Relaxed surfaces of ZnGa2SnP4 (I-42m)

Miller indices refer to the conventional cell with roughly a = 5.6 Å, c = 11.2 Å. A slab's termination, or an adsorbate's site, needn't be the most stable one. Unless it was free, the lattice is the bulk crystal's, which may come from another functional.

A (102) slab with H added as an adsorbate (8 Ga, 1 H, 16 P, 4 Sn and 4 Zn atoms, net moment 1 μB), relaxed in r2SCAN with the first 16 atoms held:
33
Lattice="5.545 0 0 0 15.7124 0 0 0 20.3358" pbc="T T F"
P 4.049 3.92 5.717
P 4.176 11.66 5.702
P 4.231 0.091 5.815
P 4.217 7.871 5.786
Zn 3.022 5.96 6.356
Ga 3.039 9.726 6.417
Sn 3.03 13.694 6.382
Ga 3.005 2.004 6.452
Sn 5.39 3.989 7.824
Ga 5.375 7.857 7.825
Zn 5.412 11.771 7.791
Ga 5.459 0.026 7.862
P 1.21 9.828 7.873
P 1.303 1.921 8.023
P 1.328 6.006 7.952
P 1.196 13.744 8.05
P 4.023 0.04 9.797
P 4.09 11.904 9.832
Ga 2.684 5.911 9.91
P 4.09 7.81 9.882
Zn 2.604 1.923 10.044
P 3.968 3.908 9.957
Sn 2.623 9.86 10.002
Ga 2.662 13.832 9.986
Ga 0.226 3.786 11.418
Ga 0.256 11.848 11.41
Zn 0.192 8.03 11.48
P 1.185 5.906 11.766
Sn 5.458 0.007 11.903
P 1.482 13.709 12.028
P 1.439 2.024 12.135
P 1.322 9.913 12.149
H 2.077 5.76 12.852

A (102) slab with H added as an adsorbate (8 Ga, 1 H, 16 P, 4 Sn and 4 Zn atoms, net moment 1 μB), relaxed in r2SCAN with the first 16 atoms held:
33
Lattice="5.545 0 0 0 15.7124 0 0 0 20.3358" pbc="T T F"
P 4.049 3.92 5.717
P 4.176 11.66 5.702
P 4.231 0.091 5.815
P 4.217 7.871 5.786
Zn 3.022 5.96 6.356
Ga 3.039 9.726 6.417
Sn 3.03 13.694 6.382
Ga 3.005 2.004 6.452
Sn 5.39 3.989 7.824
Ga 5.375 7.857 7.825
Zn 5.412 11.771 7.791
Ga 5.459 0.026 7.862
P 1.21 9.828 7.873
P 1.303 1.921 8.023
P 1.328 6.006 7.952
P 1.196 13.744 8.05
P 4.026 0.008 9.801
P 4.083 11.889 9.828
P 3.963 3.969 9.948
P 4.1 7.781 9.884
Zn 2.718 1.954 9.957
Ga 2.594 5.942 9.998
Sn 2.632 9.817 10.008
Ga 2.653 13.798 9.971
Ga 0.203 4.194 11.409
Ga 0.254 11.77 11.399
Zn 0.249 7.842 11.474
P 1.165 2.055 11.766
Sn 5.383 15.566 11.926
P 1.496 13.65 12.036
P 1.464 5.941 12.077
P 1.292 9.843 12.116
H 1.89 2.154 12.976

A (102) slab with H added as an adsorbate (8 Ga, 1 H, 16 P, 4 Sn and 4 Zn atoms, net moment 1 μB), relaxed in r2SCAN with the first 16 atoms held:
33
Lattice="5.545 0 0 0 15.7124 0 0 0 20.3358" pbc="T T F"
P 4.049 3.92 5.717
P 4.176 11.66 5.702
P 4.231 0.091 5.815
P 4.217 7.871 5.786
Zn 3.022 5.96 6.356
Ga 3.039 9.726 6.417
Sn 3.03 13.694 6.382
Ga 3.005 2.004 6.452
Sn 5.39 3.989 7.824
Ga 5.375 7.857 7.825
Zn 5.412 11.771 7.791
Ga 5.459 0.026 7.862
P 1.21 9.828 7.873
P 1.303 1.921 8.023
P 1.328 6.006 7.952
P 1.196 13.744 8.05
P 4.019 0.038 9.786
P 4.083 11.903 9.82
P 3.963 3.905 9.947
Ga 2.667 5.896 9.942
P 4.086 7.795 9.878
Sn 2.622 9.856 10.003
Ga 2.665 13.823 9.991
Zn 2.603 1.932 10.056
Ga 0.23 3.79 11.413
Ga 0.243 11.856 11.398
Zn 0.192 8.037 11.479
P 1.149 5.907 11.739
Sn 5.481 0.005 11.842
P 1.47 13.716 12.017
P 1.427 2.012 12.125
P 1.31 9.926 12.143
H 4.387 15.61 13.164

A (102) slab (8 Ga, 16 P, 4 Sn and 4 Zn atoms), relaxed in r2SCAN with the first 16 atoms held:
32
Lattice="5.545 0 0 0 15.7124 0 0 0 20.3358" pbc="T T F"
P 4.049 3.92 5.717
P 4.176 11.66 5.702
P 4.231 0.091 5.815
P 4.217 7.871 5.786
Zn 3.022 5.96 6.356
Ga 3.039 9.726 6.417
Sn 3.03 13.694 6.382
Ga 3.005 2.004 6.452
Sn 5.39 3.989 7.824
Ga 5.375 7.857 7.825
Zn 5.412 11.771 7.791
Ga 5.459 0.026 7.862
P 1.21 9.828 7.873
P 1.303 1.921 8.023
P 1.328 6.006 7.952
P 1.196 13.744 8.05
P 3.966 0.04 9.783
P 4.074 11.862 9.813
P 4.096 7.777 9.88
Zn 2.638 2.013 10.047
P 3.981 3.956 9.962
Ga 2.599 5.926 10.014
Sn 2.612 9.794 10.018
Ga 2.688 13.754 9.978
Sn 0.257 0.088 11.45
Ga 0.258 4.058 11.426
Ga 0.229 11.782 11.386
Zn 0.238 7.823 11.481
P 1.455 13.694 12.023
P 1.399 2.122 12.135
P 1.437 5.913 12.052
P 1.269 9.862 12.122

A (102) slab (8 Ga, 16 P, 4 Sn and 4 Zn atoms), relaxed in HSE06+D4 with the first 16 atoms held:
32
Lattice="5.545 0 0 0 15.7124 0 0 0 20.3358" pbc="T T F"
P 4.049 3.92 5.717
P 4.176 11.66 5.702
P 4.231 0.091 5.815
P 4.217 7.871 5.786
Zn 3.022 5.96 6.356
Ga 3.039 9.726 6.417
Sn 3.03 13.694 6.382
Ga 3.005 2.004 6.452
Sn 5.39 3.989 7.824
Ga 5.375 7.857 7.825
Zn 5.412 11.771 7.791
Ga 5.459 0.026 7.862
P 1.21 9.828 7.873
P 1.303 1.921 8.023
P 1.328 6.006 7.952
P 1.196 13.744 8.05
P 3.954 0.028 9.756
P 4.06 11.857 9.794
P 3.991 3.967 9.934
P 4.097 7.789 9.859
Zn 2.658 2.026 10.021
Ga 2.612 5.932 9.981
Sn 2.62 9.793 9.977
Ga 2.685 13.747 9.954
Ga 0.233 11.774 11.336
Sn 0.22 0.087 11.423
Ga 0.276 4.062 11.379
Zn 0.254 7.822 11.457
P 1.467 5.903 12.014
P 1.43 13.706 11.979
P 1.373 2.103 12.102
P 1.298 9.875 12.075

A (102) slab with H added as an adsorbate (8 Ga, 1 H, 16 P, 4 Sn and 4 Zn atoms, net moment 1 μB), relaxed in HSE06+D4 with the first 16 atoms held:
33
Lattice="5.545 0 0 0 15.7124 0 0 0 20.3358" pbc="T T F"
P 4.049 3.92 5.717
P 4.176 11.66 5.702
P 4.231 0.091 5.815
P 4.217 7.871 5.786
Zn 3.022 5.96 6.356
Ga 3.039 9.726 6.417
Sn 3.03 13.694 6.382
Ga 3.005 2.004 6.452
Sn 5.39 3.989 7.824
Ga 5.375 7.857 7.825
Zn 5.412 11.771 7.791
Ga 5.459 0.026 7.862
P 1.21 9.828 7.873
P 1.303 1.921 8.023
P 1.328 6.006 7.952
P 1.196 13.744 8.05
P 4.022 0.033 9.765
P 4.075 11.898 9.803
P 3.969 3.913 9.922
Ga 2.699 5.911 9.88
P 4.082 7.82 9.857
Zn 2.607 1.922 10.038
Sn 2.627 9.859 9.964
Ga 2.667 13.828 9.969
Ga 0.229 3.782 11.369
Ga 0.259 11.851 11.352
Zn 0.189 8.034 11.458
P 1.199 5.895 11.717
Sn 5.461 0.004 11.836
P 1.471 13.718 11.985
P 1.419 2.016 12.116
P 1.338 9.927 12.098
H 2.076 5.739 12.814
